Relaxed crystal structures

CsZn4SbAs2 (P4/mmm), relaxed in r2SCAN:
{"group": "P4/mmm", "cell": {"a": 4.241, "c": 10.993}, "sites": [["Cs", "1a", 0, 0, 0], ["Zn", "4i", 0, 0.5, 0.3357], ["Sb", "1b", 0, 0, 0.5], ["As", "2h", 0.5, 0.5, 0.2133]]}

KZn4SbAs2 (P4/mmm), relaxed in r2SCAN:
{"group": "P4/mmm", "cell": {"a": 4.193, "c": 10.552}, "sites": [["K", "1a", 0, 0, 0], ["Zn", "4i", 0, 0.5, 0.3272], ["Sb", "1b", 0, 0, 0.5], ["As", "2h", 0.5, 0.5, 0.1966]]}

RbZn4SbAs2 (P4/mmm), relaxed in r2SCAN:
{"group": "P4/mmm", "cell": {"a": 4.216, "c": 10.73}, "sites": [["Rb", "1a", 0, 0, 0], ["Zn", "4i", 0, 0.5, 0.3309], ["Sb", "1b", 0, 0, 0.5], ["As", "2h", 0.5, 0.5, 0.2041]]}

CsZn4Sb3 (P4/mmm), relaxed in r2SCAN:
{"group": "P4/mmm", "cell": {"a": 4.441, "c": 11.358}, "sites": [["Cs", "1a", 0, 0, 0], ["Zn", "4i", 0, 0.5, 0.3481], ["Sb", "1b", 0, 0, 0.5], ["Sb", "2h", 0.5, 0.5, 0.216]]}

RbZn4SbAs2 (R-3m), relaxed in r2SCAN:
{"group": "R-3m", "cell": {"a": 4.251, "c": 36.948}, "sites": [["Rb", "3a", 0, 0, 0], ["Sb", "3b", 0, 0, 0.5], ["As", "6c", 0, 0, 0.2655], ["Zn", "6c", 0, 0, 0.4133], ["Zn", "6c", 0, 0, 0.1995]]}

RbZn4SbAs2 (P4mm), relaxed in r2SCAN:
{"group": "P4mm", "cell": {"a": 4.235, "c": 10.675}, "sites": [["Rb", "1a", 0, 0, 0], ["As", "1b", 0.5, 0.5, 0.2006], ["Zn", "2c", 0.5, 0, 0.3262], ["As", "1a", 0, 0, 0.4765], ["Zn", "2c", 0.5, 0, 0.6282], ["Sb", "1b", 0.5, 0.5, 0.7759]]}

RbZn4SbAs2 (P4/nmm), relaxed in r2SCAN:
{"group": "P4/nmm", "origin": 2, "cell": {"a": 6.003, "c": 10.668}, "sites": [["Rb", "2a", 0.75, 0.25, 0], ["As", "2b", 0.75, 0.25, 0.5], ["As", "2c", 0.25, 0.25, 0.2174], ["Sb", "2c", 0.25, 0.25, 0.7912], ["Zn", "8j", 0.0087, 0.0087, 0.349]]}
